Relaxed structures: Re(0001) on TaN-ended TaN(0001) (ε-TaN structure)

The metal film is strained to fit the substrate, and the learned potential PET-MAD placed it. DFT then relaxed the substrate's upper half and the film's two nearest planes, with the rest of the film rigid.

The interface (36 N, 52 Re and 36 Ta atoms), relaxed in r2SCAN+rVV10:
124
Lattice="10.378 0 0 5.189 8.9876 0 0 0 26.7578" pbc="T T F"
Ta 2.595 1.499 5.5
Ta 7.784 1.499 5.5
Ta 5.187 2.997 5.5
Ta 10.376 2.997 5.5
Ta 5.189 5.993 5.5
Ta 10.379 5.993 5.5
Ta 7.781 7.49 5.5
Ta 12.97 7.49 5.5
Ta 0 0.001 6.877
N 2.028 0.001 6.921
Ta 5.189 0.001 6.877
N 7.217 0.001 6.921
N 4.175 1.757 6.923
N 9.364 1.757 6.923
N 1.579 2.737 6.92
N 6.768 2.737 6.92
Ta 2.594 4.495 6.877
N 4.623 4.495 6.921
Ta 7.783 4.495 6.877
N 9.812 4.495 6.921
N 6.769 6.251 6.923
N 11.958 6.251 6.923
N 4.174 7.231 6.92
N 9.363 7.231 6.92
Ta 2.595 1.498 8.369
Ta 7.783 1.498 8.369
Ta 5.189 2.996 8.369
Ta 10.378 2.996 8.369
Ta 5.189 5.992 8.369
Ta 10.378 5.992 8.369
Ta 7.784 7.49 8.369
Ta 12.973 7.49 8.369
Ta 5.189 0 9.716
N 2.025 0.042 9.82
N 9.394 1.743 9.845
N 4.176 1.763 9.804
N 6.807 2.719 9.82
N 11.954 2.77 9.845
Ta 2.612 4.499 9.77
N 4.657 4.477 9.795
Ta 7.77 4.506 9.77
N 9.785 4.474 9.845
N 11.924 6.227 9.821
N 6.767 6.289 9.795
N 9.357 7.229 9.804
N 14.521 7.21 9.795
Ta 5.185 8.97 9.77
N 12.411 8.983 9.804
Ta 5.257 2.956 11.303
Ta 10.378 2.996 11.336
Ta 5.189 5.992 11.253
Ta 12.904 7.451 11.303
Ta 7.784 7.569 11.303
Ta 7.845 1.425 11.354
Ta 2.627 1.589 11.354
Ta 10.284 5.974 11.354
Ta 5.188 0 12.479
N 2.002 0.119 12.647
N 4.272 1.745 12.614
N 6.885 2.701 12.647
N 4.87 4.485 12.636
Ta 7.532 4.584 12.642
Ta 2.799 4.666 12.642
N 11.869 6.167 12.647
N 6.654 6.469 12.636
N 14.422 7.022 12.636
N 9.326 7.322 12.614
Ta 5.236 8.726 12.642
N 12.346 8.909 12.614
N 9.535 1.577 12.75
N 12.027 2.975 12.75
N 9.571 4.434 12.75
Re 10.378 2.996 14.166
Re 2.033 0.704 14.625
Re 7.376 2.38 14.624
Re 11.346 5.902 14.625
Re 4.661 1.603 14.718
Re 5.064 4.274 14.663
Re 6.741 6.742 14.663
Re 14.142 6.96 14.663
Re 9.254 7.729 14.718
Re 12.03 8.644 14.717
Re 9.393 0.702 14.875
Re 2.478 3.289 14.874
Re 8.884 4.995 14.874
Re 6.005 2.774 16.747
Re 12.371 6.894 16.747
Re 7.569 8.307 16.748
Re 5.189 0 16.766
Re 10.864 1.416 16.795
Re 8.767 3.365 16.794
Re 11.503 4.206 16.795
Re 3.944 4.883 16.783
Re 6.772 5.467 16.784
Re 4.852 7.625 16.783
Re 7.924 0.643 16.911
Re 3.264 2.048 16.911
Re 9.567 6.296 16.911
Re 9.58 0.23 18.987
Re 1.996 0.921 18.987
Re 4.79 1.613 18.987
Re 7.584 2.304 18.987
Re 10.378 2.995 18.987
Re 2.794 3.687 18.987
Re 5.588 4.378 18.987
Re 8.382 5.069 18.987
Re 11.176 5.761 18.987
Re 13.97 6.452 18.987
Re 6.386 7.144 18.987
Re 9.181 7.835 18.987
Re 11.975 8.526 18.987
Re 5.189 0 21.212
Re 7.983 0.691 21.212
Re 10.777 1.382 21.212
Re 3.193 2.074 21.212
Re 5.987 2.765 21.212
Re 8.781 3.457 21.212
Re 11.575 4.148 21.212
Re 3.991 4.839 21.212
Re 6.786 5.53 21.212
Re 9.58 6.222 21.212
Re 12.374 6.913 21.212
Re 4.79 7.605 21.212
Re 7.584 8.296 21.212

The substrate's slab alone (36 N and 36 Ta atoms), relaxed in r2SCAN+rVV10:
72
Lattice="10.378 0 0 5.189 8.9876 0 0 0 26.7578" pbc="T T F"
Ta 2.595 1.499 5.5
Ta 7.784 1.499 5.5
Ta 5.187 2.997 5.5
Ta 10.376 2.997 5.5
Ta 5.189 5.993 5.5
Ta 10.379 5.993 5.5
Ta 7.781 7.49 5.5
Ta 12.97 7.49 5.5
Ta 0 0.001 6.877
N 2.028 0.001 6.921
Ta 5.189 0.001 6.877
N 7.217 0.001 6.921
N 4.175 1.757 6.923
N 9.364 1.757 6.923
N 1.579 2.737 6.92
N 6.768 2.737 6.92
Ta 2.594 4.495 6.877
N 4.623 4.495 6.921
Ta 7.783 4.495 6.877
N 9.812 4.495 6.921
N 6.769 6.251 6.923
N 11.958 6.251 6.923
N 4.174 7.231 6.92
N 9.363 7.231 6.92
Ta 2.595 1.498 8.369
Ta 7.783 1.498 8.369
Ta 5.189 2.996 8.369
Ta 10.378 2.996 8.369
Ta 5.189 5.992 8.369
Ta 10.378 5.992 8.369
Ta 7.784 7.49 8.369
Ta 12.973 7.49 8.369
Ta -0.001 -0.001 9.75
Ta 5.188 -0.001 9.75
Ta 2.594 4.493 9.75
Ta 7.782 4.493 9.75
N 2.027 -0.001 9.812
N 7.216 -0.001 9.812
N 4.174 1.756 9.812
N 9.363 1.756 9.812
N 1.579 2.736 9.812
N 6.768 2.736 9.812
N 4.622 4.493 9.812
N 9.811 4.493 9.812
N 6.769 6.25 9.812
N 11.958 6.25 9.812
N 4.174 7.23 9.812
N 9.363 7.23 9.812
Ta 2.593 1.497 11.384
Ta 7.782 1.497 11.384
Ta 5.187 2.995 11.384
Ta 10.376 2.995 11.384
Ta 5.187 5.99 11.384
Ta 10.376 5.99 11.384
Ta 7.782 7.489 11.384
Ta 12.971 7.489 11.384
N 4.222 1.669 12.567
N 9.411 1.669 12.567
N 6.816 2.821 12.567
N 12.005 2.821 12.567
N 4.521 4.492 12.567
Ta 7.781 4.492 12.566
N 9.71 4.492 12.567
Ta 12.97 4.492 12.566
N 6.817 6.163 12.567
N 12.006 6.163 12.567
N 9.411 7.315 12.567
N 14.6 7.315 12.567
N 7.116 8.986 12.567
Ta 10.375 8.986 12.566
N 12.305 8.986 12.567
Ta 15.564 8.986 12.566

The strained film alone (52 Re atoms), relaxed in r2SCAN+rVV10:
52
Lattice="10.378 0 0 5.189 8.9876 0 0 0 26.7578" pbc="T T F"
Re 9.288 0.609 15.084
Re 1.705 1.301 15.084
Re 4.499 1.992 15.084
Re 7.293 2.683 15.084
Re 10.087 3.375 15.084
Re 2.503 4.066 15.084
Re 5.297 4.758 15.084
Re 8.091 5.449 15.084
Re 10.885 6.14 15.084
Re 13.679 6.832 15.084
Re 6.095 7.523 15.084
Re 8.889 8.214 15.084
Re 11.683 8.906 15.084
Re 4.902 0.377 17.101
Re 7.696 1.069 17.101
Re 10.49 1.76 17.101
Re 2.906 2.451 17.101
Re 5.7 3.143 17.101
Re 8.494 3.834 17.101
Re 11.288 4.525 17.101
Re 3.704 5.217 17.101
Re 6.498 5.908 17.101
Re 9.292 6.599 17.101
Re 12.086 7.291 17.101
Re 14.88 7.982 17.101
Re 7.297 8.673 17.101
Re 9.292 0.609 19.31
Re 1.708 1.301 19.31
Re 4.503 1.992 19.31
Re 7.297 2.683 19.31
Re 10.091 3.375 19.31
Re 2.507 4.066 19.31
Re 5.301 4.758 19.31
Re 8.095 5.449 19.31
Re 10.889 6.14 19.31
Re 13.683 6.832 19.31
Re 6.099 7.523 19.31
Re 8.893 8.214 19.31
Re 11.687 8.906 19.31
Re 4.902 0.379 21.535
Re 7.696 1.07 21.535
Re 10.49 1.762 21.535
Re 2.906 2.453 21.535
Re 5.7 3.144 21.535
Re 8.494 3.836 21.535
Re 11.288 4.527 21.535
Re 3.704 5.218 21.535
Re 6.498 5.91 21.535
Re 9.292 6.601 21.535
Re 12.086 7.293 21.535
Re 14.88 7.984 21.535
Re 7.297 8.675 21.535
